Relaxed surfaces of Cu2HgGeSe2S2 (C2)

Miller indices refer to the conventional cell with roughly a = 12.2 Å, b = 5.7 Å, c = 5.7 Å, beta = 116.9°. A slab's termination, or an adsorbate's site, needn't be the most stable one. Unless it was free, the lattice is the bulk crystal's, which may come from another functional.

A (100) slab with N added as an adsorbate (4 Cu, 2 Ge, 2 Hg, 1 N, 4 S and 4 Se atoms, net moment 1 μB), relaxed in RPBE with the first 11 atoms held:
17
Lattice="5.7736 0 0 0 5.7995 0 0 0 25.2094" pbc="T T F"
Cu 0.081 0.08 6.911
Se 4.449 1.867 6.978
S 1.394 4.197 7.151
Hg 2.926 0.16 8.455
Ge 0.061 3.055 8.638
S 1.32 1.72 10.047
Se 4.44 4.389 10.143
Cu 5.73 0.365 11.358
Cu 2.843 2.897 11.351
Se 1.554 4.673 12.566
S 4.207 1.542 12.662
Ge 3.025 0.171 14.108
Hg 0.389 3.036 14.257
Se 1.484 1.122 15.792
N 4.725 3.582 16.031
S 4.044 5.027 16.1
Cu 3.346 2.355 16.243

A (100) slab (4 Cu, 2 Ge, 2 Hg, 4 S and 4 Se atoms), relaxed in RPBE with the first 11 atoms held:
16
Lattice="5.7736 0 0 0 5.7995 0 0 0 25.2094" pbc="T T F"
Cu 0.081 0.08 6.911
Se 4.449 1.867 6.978
S 1.394 4.197 7.151
Hg 2.926 0.16 8.455
Ge 0.061 3.055 8.638
S 1.32 1.72 10.047
Se 4.44 4.389 10.143
Cu 5.73 0.365 11.358
Cu 2.843 2.897 11.351
Se 1.554 4.673 12.566
S 4.207 1.542 12.662
Ge 2.953 0.208 14.064
Hg 0.06 3.112 14.269
S 4.278 4.857 15.557
Se 1.561 1.385 15.732
Cu 2.967 3.173 15.796

A (100) slab with O added as an adsorbate (4 Cu, 2 Ge, 2 Hg, 1 O, 4 S and 4 Se atoms), relaxed in RPBE with the first 11 atoms held:
17
Lattice="5.7736 0 0 0 5.7995 0 0 0 25.2094" pbc="T T F"
Cu 0.081 0.08 6.911
Se 4.449 1.867 6.978
S 1.394 4.197 7.151
Hg 2.926 0.16 8.455
Ge 0.061 3.055 8.638
S 1.32 1.72 10.047
Se 4.44 4.389 10.143
Cu 5.73 0.365 11.358
Cu 2.843 2.897 11.351
Se 1.554 4.673 12.566
S 4.207 1.542 12.662
Ge 2.945 0.275 13.964
Hg 0.241 3.907 14.747
O 1.444 0.977 14.769
S 4.107 5.274 15.782
Cu 2.829 3.581 16.128
Se 1.286 1.949 16.351

A (100) slab with O added as an adsorbate (4 Cu, 2 Ge, 2 Hg, 1 O, 4 S and 4 Se atoms), relaxed in RPBE with the first 11 atoms held:
17
Lattice="5.7736 0 0 0 5.7995 0 0 0 25.2094" pbc="T T F"
Cu 0.081 0.08 6.911
Se 4.449 1.867 6.978
S 1.394 4.197 7.151
Hg 2.926 0.16 8.455
Ge 0.061 3.055 8.638
S 1.32 1.72 10.047
Se 4.44 4.389 10.143
Cu 5.73 0.365 11.358
Cu 2.843 2.897 11.351
Se 1.554 4.673 12.566
S 4.207 1.542 12.662
Ge 2.971 0.187 14.055
Hg 0.095 3.024 14.277
S 4.512 5.052 15.456
Se 1.412 1.197 15.838
Cu 3.408 3.483 16.318
O 2.457 2.045 16.975

A (100) slab with O added as an adsorbate (4 Cu, 2 Ge, 2 Hg, 1 O, 4 S and 4 Se atoms), relaxed in RPBE with the first 11 atoms held:
17
Lattice="5.7736 0 0 0 5.7995 0 0 0 25.2094" pbc="T T F"
Cu 0.081 0.08 6.911
Se 4.449 1.867 6.978
S 1.394 4.197 7.151
Hg 2.926 0.16 8.455
Ge 0.061 3.055 8.638
S 1.32 1.72 10.047
Se 4.44 4.389 10.143
Cu 5.73 0.365 11.358
Cu 2.843 2.897 11.351
Se 1.554 4.673 12.566
S 4.207 1.542 12.662
Ge 2.962 0.207 14.05
Hg 0.066 3.119 14.294
S 4.456 5.001 15.63
Se 1.383 1.164 15.684
Cu 2.591 2.883 16.398
O 3.58 4.408 16.83

A (100) slab with CO added as an adsorbate (1 C, 4 Cu, 2 Ge, 2 Hg, 1 O, 4 S and 4 Se atoms), relaxed in RPBE with the first 11 atoms held:
18
Lattice="5.7736 0 0 0 5.7995 0 0 0 25.2094" pbc="T T F"
Cu 0.081 0.08 6.911
Se 4.449 1.867 6.978
S 1.394 4.197 7.151
Hg 2.926 0.16 8.455
Ge 0.061 3.055 8.638
S 1.32 1.72 10.047
Se 4.44 4.389 10.143
Cu 5.73 0.365 11.358
Cu 2.843 2.897 11.351
Se 1.554 4.673 12.566
S 4.207 1.542 12.662
Ge 2.953 0.195 14.058
Hg 0.056 3.11 14.233
S 4.254 4.817 15.529
Se 1.634 1.485 15.683
Cu 3.338 2.998 16.501
C 3.969 2.515 18.175
O 4.288 2.188 19.229

A (100) slab with C added as an adsorbate (1 C, 4 Cu, 2 Ge, 2 Hg, 4 S and 4 Se atoms), relaxed in RPBE with the first 11 atoms held:
17
Lattice="5.7736 0 0 0 5.7995 0 0 0 25.2094" pbc="T T F"
Cu 0.081 0.08 6.911
Se 4.449 1.867 6.978
S 1.394 4.197 7.151
Hg 2.926 0.16 8.455
Ge 0.061 3.055 8.638
S 1.32 1.72 10.047
Se 4.44 4.389 10.143
Cu 5.73 0.365 11.358
Cu 2.843 2.897 11.351
Se 1.554 4.673 12.566
S 4.207 1.542 12.662
Ge 2.155 1.122 13.485
Hg 0.166 3.657 14.661
S 5.176 0.415 16.608
Cu 4.954 3.725 17.02
C 4.792 1.777 17.445
Se 4.113 2.516 18.952

A (100) slab with C added as an adsorbate (1 C, 4 Cu, 2 Ge, 2 Hg, 4 S and 4 Se atoms), relaxed in RPBE with the first 11 atoms held:
17
Lattice="5.7736 0 0 0 5.7995 0 0 0 25.2094" pbc="T T F"
Cu 0.081 0.08 6.911
Se 4.449 1.867 6.978
S 1.394 4.197 7.151
Hg 2.926 0.16 8.455
Ge 0.061 3.055 8.638
S 1.32 1.72 10.047
Se 4.44 4.389 10.143
Cu 5.73 0.365 11.358
Cu 2.843 2.897 11.351
Se 1.554 4.673 12.566
S 4.207 1.542 12.662
Ge 2.898 0.332 14.094
Hg 0.033 3.462 14.313
Se 1.348 1.296 15.688
C 4.41 3.586 15.984
S 3.736 5.072 16.181
Cu 3.298 2.219 16.529

A (100) slab with C added as an adsorbate (1 C, 4 Cu, 2 Ge, 2 Hg, 4 S and 4 Se atoms), relaxed in RPBE with the first 11 atoms held:
17
Lattice="5.7736 0 0 0 5.7995 0 0 0 25.2094" pbc="T T F"
Cu 0.081 0.08 6.911
Se 4.449 1.867 6.978
S 1.394 4.197 7.151
Hg 2.926 0.16 8.455
Ge 0.061 3.055 8.638
S 1.32 1.72 10.047
Se 4.44 4.389 10.143
Cu 5.73 0.365 11.358
Cu 2.843 2.897 11.351
Se 1.554 4.673 12.566
S 4.207 1.542 12.662
Ge 3.026 0.038 14.056
Hg 5.766 2.589 14.3
S 4.48 4.846 15.453
C 1.378 2.703 15.92
Se 2.286 1.156 16.251
Cu 2.613 4.017 16.296

A (001) slab (12 Cu, 6 Ge, 6 Hg, 12 S and 12 Se atoms), relaxed in r2SCAN with the first 22 atoms held:
48
Lattice="6.7241 0 0 1.9773 10.2538 0 0 0 29.2809" pbc="T T F"
Se 6.689 1.363 11.418
Se 4.316 6.49 11.418
Hg 1.148 3.632 12.117
Hg 5.498 8.759 12.117
Se 3.644 3.066 12.816
Se 7.994 8.193 12.816
Cu 0.204 0.109 13.528
Cu 4.555 5.236 13.528
S 6.74 4.794 14.136
S 4.366 9.921 14.136
Ge 3.53 1.542 14.64
Ge 7.881 6.669 14.64
S 5.698 1.199 15.145
S 3.324 6.326 15.145
Cu 6.774 3.151 15.753
Cu 4.401 8.278 15.753
Se 2.295 2.441 16.465
Se 6.646 7.568 16.465
Hg 3.478 4.711 17.164
Hg 7.828 9.838 17.164
Se 5.973 4.144 17.863
Se 3.6 9.271 17.863
Se 1.245 2.038 7.701
Se 5.846 6.884 7.656
Hg 3.626 7.816 8.082
Cu 6.362 8.865 8.879
S 4.515 3.609 8.964
Cu 2.312 3.732 8.983
S 1.884 8.971 9.164
Ge 1.213 0.69 9.51
Ge 5.595 5.407 9.646
S 3.382 0.153 10.108
S 1.109 5.266 10.088
Cu 4.477 2.111 10.645
Cu 2.09 7.238 10.708
Cu 2.432 1.21 18.62
Cu 6.859 6.321 18.594
S 4.626 0.731 19.134
S 2.301 5.845 19.192
Ge 5.933 2.518 19.649
Ge 3.349 7.839 19.76
S 5.685 7.614 20.131
S 1.281 2.139 20.321
Cu 2.605 3.921 20.278
Cu 7.214 9.269 20.379
Hg 5.4 5.533 21.207
Se 4.58 3.254 21.558
Se 2.343 8.659 21.635

A (101) slab (12 Cu, 6 Ge, 6 Hg, 12 S and 12 Se atoms), relaxed in r2SCAN:
48
Lattice="5.6496 0 0 0 15.6099 0 0 0 24.2391" pbc="T T F"
Se 1.706 11.676 6.883
S 1.267 7.813 7.022
Se 1.501 0.418 7.2
S 1.281 4.111 7.214
Cu 0.591 9.798 7.658
Hg 0.325 13.614 7.693
Ge 0.347 5.983 7.772
Cu 0.239 2.289 7.921
Cu 2.61 4.068 9.049
Ge 2.829 0.325 9.134
S 4.017 2.264 9.093
Hg 2.788 8.324 9.136
Se 4.411 10.347 9.115
Cu 2.612 12.146 9.057
Se 4.213 5.954 9.266
S 4.021 13.995 9.303
S 1.283 12.052 10.96
Cu 5.588 13.919 10.979
Ge 0.032 10.165 11.142
Se 1.538 0.164 11.168
Hg 5.591 2.256 11.182
Se 1.453 4.501 11.163
S 1.218 8.22 11.235
Cu 5.53 6.381 11.3
Cu 2.706 8.152 12.939
S 4.043 6.312 13.005
Ge 2.857 4.367 13.097
Se 4.278 10.032 13.076
Hg 2.766 12.276 13.057
Se 4.363 14.369 13.071
Cu 2.763 0.613 13.26
S 4.108 2.48 13.279
S 1.196 0.538 14.936
Se 1.388 8.578 14.973
Se 1.586 4.185 15.124
Hg 5.613 6.209 15.104
S 1.193 12.269 15.146
Ge 0.004 14.208 15.105
Cu 5.437 2.387 15.182
Cu 5.435 10.464 15.19
Cu 3.064 12.243 16.318
Hg 3.15 0.919 16.546
Ge 3.172 8.549 16.467
Cu 3.416 4.735 16.582
S 4.106 10.422 17.026
Se 4.326 14.115 17.039
S 4.092 6.719 17.217
Se 4.531 2.856 17.356

A (110) slab (12 Cu, 6 Ge, 6 Hg, 12 S and 12 Se atoms), relaxed in r2SCAN with the first 22 atoms held:
48
Lattice="6.7241 0 0 -2.0643 10.3219 0 0 0 29.1811" pbc="T T F"
S -0.102 4.553 11.37
S 2.227 9.714 11.37
Hg 3.16 1.609 12.084
Hg -1.235 6.77 12.084
Se 0.664 1.044 12.784
Se 2.994 6.205 12.784
Cu -0.137 3.315 13.315
Cu 2.193 8.476 13.315
Se 4.342 2.767 14.157
Se -0.052 7.928 14.157
Ge 3.107 4.739 14.655
Ge -1.287 9.9 14.655
S 0.939 4.317 15.096
S 3.269 9.478 15.096
Cu 4.103 0.966 15.824
Cu -0.291 6.127 15.824
S 1.918 0.464 16.383
S 4.248 5.625 16.383
Hg 0.786 2.681 17.097
Hg 3.116 7.842 17.097
Se 5.014 2.116 17.798
Se 0.62 7.277 17.798
Se 0.771 10.052 7.65
Se 5.45 5.2 7.717
Hg 5.076 0.654 8.023
Cu 2.512 1.74 8.829
Se 2.133 6.728 8.928
Cu 4.454 6.923 8.984
Se 0.131 1.849 9.205
Ge 5.468 3.884 9.553
Ge 1.04 8.644 9.698
S 3.305 3.316 10.128
S -1.196 8.475 10.126
Cu 2.031 5.155 10.737
Cu 4.353 10.303 10.808
Cu 4.335 4.426 18.341
Cu -0.159 9.564 18.338
Se 2.058 3.812 19.128
Se 4.333 8.974 19.198
Ge 0.643 5.685 19.611
Ge 5.261 0.763 19.745
S 2.934 0.438 20.073
S 5.304 5.225 20.229
Cu 3.873 6.91 20.302
Cu 1.337 1.982 20.411
Hg 1.193 8.654 21.065
S 1.921 6.45 21.387
S 6.201 1.561 21.493

A (001) slab (12 Cu, 6 Ge, 6 Hg, 12 S and 12 Se atoms), relaxed in r2SCAN:
48
Lattice="5.6496 0 0 0 12.204 0 0 0 29.2809" pbc="T T F"
Se 1.601 8.025 7.682
Se 4.561 2.122 7.767
Hg 2.871 0.372 8.131
Cu 0.2 9.33 8.941
Cu 3.162 3.686 9.024
S 4.219 5.624 8.956
S 1.041 11.454 9.145
Ge 2.85 7.312 9.476
Ge 0.084 1.337 9.76
S 1.33 3.206 10.169
S 4.023 9.203 10.158
Cu 5.622 5.01 10.59
Cu 2.684 10.963 10.721
Se 1.608 6.591 11.439
Se 4.261 0.52 11.466
Hg 5.639 8.554 12.057
Hg 2.82 2.658 12.289
Se 4.436 4.649 12.784
Se 1.482 10.69 12.827
Cu 5.558 0.22 13.526
Cu 2.829 6.331 13.536
S 1.223 1.977 14.161
S 4.139 8.098 14.153
Ge 2.882 9.927 14.618
Ge 0.058 3.877 14.662
S 1.315 5.707 15.128
S 4.048 11.827 15.12
Cu 0.004 7.473 15.744
Cu 2.734 1.38 15.755
Se 4.307 3.114 16.454
Se 1.611 9.155 16.497
Hg 5.645 11.146 16.992
Hg 2.814 5.251 17.224
Se 1.436 1.08 17.815
Se 4.433 7.213 17.842
Cu 5.509 2.841 18.56
Cu 2.797 8.794 18.691
S 1.198 4.602 19.123
S 4.155 10.599 19.112
Ge 2.909 0.264 19.521
Ge 0.025 6.493 19.805
S 3.865 2.35 20.136
Cu 3.025 4.475 20.34
S 1.394 8.18 20.325
Cu 0.337 10.119 20.257
Hg 0.046 1.228 21.15
Se 1.737 11.682 21.514
Se 4.426 5.779 21.599

A (100) slab (8 Cu, 4 Ge, 4 Hg, 8 S and 8 Se atoms), relaxed in r2SCAN with the first 10 atoms held:
32
Lattice="5.6496 0 0 0 5.6625 0 0 0 35.9" pbc="T T F"
Ge 2.909 0.193 15.231
Hg 0.011 3.025 15.231
S 4.13 4.579 16.627
Se 1.573 1.483 16.72
Cu 5.636 0.06 17.947
Cu 2.811 3.223 17.953
Se 4.398 1.8 19.18
S 1.306 4.366 19.273
Hg 2.835 0.258 20.669
Ge 0.084 3.089 20.669
Cu 0.115 0.078 8.253
Se 4.366 1.83 8.271
S 1.428 4.088 8.44
Hg 2.883 0.173 9.751
Ge 0.097 2.98 9.879
S 1.31 1.664 11.272
Se 4.376 4.267 11.361
Cu 5.63 0.328 12.542
Cu 2.802 2.819 12.535
Se 1.569 4.563 13.724
S 4.13 1.474 13.808
S 1.305 1.808 22.092
Se 4.394 4.382 22.176
Cu 5.627 0.464 23.365
Cu 2.806 2.955 23.358
Se 1.552 4.678 24.539
S 4.134 1.618 24.628
Ge 2.921 0.303 26.021
Hg 0.058 3.11 26.149
S 4.252 4.857 27.46
Se 1.541 1.453 27.629
Cu 2.94 3.205 27.647

A (100) slab with CO added as an adsorbate (1 C, 8 Cu, 4 Ge, 4 Hg, 1 O, 8 S and 8 Se atoms), relaxed in r2SCAN with the first 18 atoms held:
34
Lattice="5.6411 5.6552 0 -5.6411 5.6552 0 0 0 24.9247" pbc="T T F"
Se -1.31 1.834 6.937
Cu -5.546 5.742 6.917
Cu 0.095 5.742 6.917
Se -1.31 7.489 6.937
S 1.4 4.085 7.105
S 1.4 9.74 7.105
Hg -2.798 5.839 8.42
Hg 2.843 5.839 8.42
Ge 0.064 2.986 8.547
Ge 0.064 8.641 8.547
S 1.274 1.67 9.943
S 1.274 7.325 9.943
Se -1.305 4.274 10.027
Se -1.305 9.929 10.027
Cu -0.056 0.339 11.221
Cu 2.765 2.829 11.204
Cu -0.056 5.994 11.221
Cu 2.765 8.484 11.204
Se -4.147 4.521 12.391
Se 1.537 4.58 12.401
S -1.569 7.126 12.49
S 4.119 7.178 12.479
Ge -2.769 5.775 13.869
Ge 2.888 5.896 13.879
Hg 0.071 2.995 13.989
Hg -0.023 8.639 13.999
S -1.422 4.695 15.29
S 4.197 4.763 15.322
Cu 2.914 3.083 15.479
Se -4.111 6.972 15.48
Se 1.583 7.132 15.451
Cu -2.199 2.8 16.119
C -1.368 2.092 17.585
O -0.938 1.642 18.533

A (100) slab (8 Cu, 4 Ge, 4 Hg, 8 S and 8 Se atoms), relaxed in r2SCAN with the first 18 atoms held:
32
Lattice="5.6411 5.6552 0 -5.6411 5.6552 0 0 0 24.9247" pbc="T T F"
Se -1.31 1.834 6.937
Cu -5.546 5.742 6.917
Cu 0.095 5.742 6.917
Se -1.31 7.489 6.937
S 1.4 4.085 7.105
S 1.4 9.74 7.105
Hg -2.798 5.839 8.42
Hg 2.843 5.839 8.42
Ge 0.064 2.986 8.547
Ge 0.064 8.641 8.547
S 1.274 1.67 9.943
S 1.274 7.325 9.943
Se -1.305 4.274 10.027
Se -1.305 9.929 10.027
Cu -0.056 0.339 11.221
Cu 2.765 2.829 11.204
Cu -0.056 5.994 11.221
Cu 2.765 8.484 11.204
Se -4.127 4.544 12.401
Se 1.519 4.552 12.402
S -1.553 7.147 12.48
S 4.095 7.154 12.483
Ge -2.76 5.834 13.881
Ge 2.887 5.838 13.881
Hg 0.026 2.974 14.005
Hg 0.011 8.633 14.005
S -1.414 4.742 15.315
S 4.222 4.743 15.323
Cu -2.719 3.084 15.507
Cu 2.927 3.075 15.51
Se -4.129 6.99 15.494
Se 1.511 6.997 15.489

A (100) slab (8 Cu, 4 Ge, 4 Hg, 8 S and 8 Se atoms), relaxed in HSE06+D4 with the first 18 atoms held:
32
Lattice="5.6411 5.6552 0 -5.6411 5.6552 0 0 0 24.9247" pbc="T T F"
Se -1.31 1.834 6.937
Cu -5.546 5.742 6.917
Cu 0.095 5.742 6.917
Se -1.31 7.489 6.937
S 1.4 4.085 7.105
S 1.4 9.74 7.105
Hg -2.798 5.839 8.42
Hg 2.843 5.839 8.42
Ge 0.064 2.986 8.547
Ge 0.064 8.641 8.547
S 1.274 1.67 9.943
S 1.274 7.325 9.943
Se -1.305 4.274 10.027
Se -1.305 9.929 10.027
Cu -0.056 0.339 11.221
Cu 2.765 2.829 11.204
Cu -0.056 5.994 11.221
Cu 2.765 8.484 11.204
Se -4.103 4.565 12.382
Se 1.538 4.565 12.382
S -1.55 7.155 12.498
S 4.091 7.155 12.498
Hg 0.046 2.991 13.923
Ge -2.748 5.832 13.853
Ge 2.893 5.832 13.853
Hg 0.046 8.646 13.923
S -1.404 4.713 15.243
S 4.237 4.713 15.243
Se -4.165 6.963 15.411
Se 1.476 6.963 15.411
Cu -2.749 3.067 15.487
Cu 2.892 3.067 15.487

A (100) slab with CO added as an adsorbate (1 C, 8 Cu, 4 Ge, 4 Hg, 1 O, 8 S and 8 Se atoms), relaxed in HSE06+D4 with the first 18 atoms held:
34
Lattice="5.6411 5.6552 0 -5.6411 5.6552 0 0 0 24.9247" pbc="T T F"
Se -1.31 1.834 6.937
Cu -5.546 5.742 6.917
Cu 0.095 5.742 6.917
Se -1.31 7.489 6.937
S 1.4 4.085 7.105
S 1.4 9.74 7.105
Hg -2.798 5.839 8.42
Hg 2.843 5.839 8.42
Ge 0.064 2.986 8.547
Ge 0.064 8.641 8.547
S 1.274 1.67 9.943
S 1.274 7.325 9.943
Se -1.305 4.274 10.027
Se -1.305 9.929 10.027
Cu -0.056 0.339 11.221
Cu 2.765 2.829 11.204
Cu -0.056 5.994 11.221
Cu 2.765 8.484 11.204
Se -4.122 4.542 12.371
Se 1.552 4.586 12.379
S -1.567 7.132 12.508
S 4.112 7.177 12.489
Ge -2.759 5.777 13.844
Ge 2.887 5.886 13.843
Hg 0.076 3.004 13.901
Hg 0.015 8.66 13.911
S -1.407 4.68 15.222
S 4.212 4.746 15.238
Cu 2.887 3.077 15.441
Se -4.147 6.954 15.398
Se 1.535 7.094 15.371
Cu -2.248 2.785 16.028
C -1.371 1.986 17.478
O -0.944 1.475 18.385
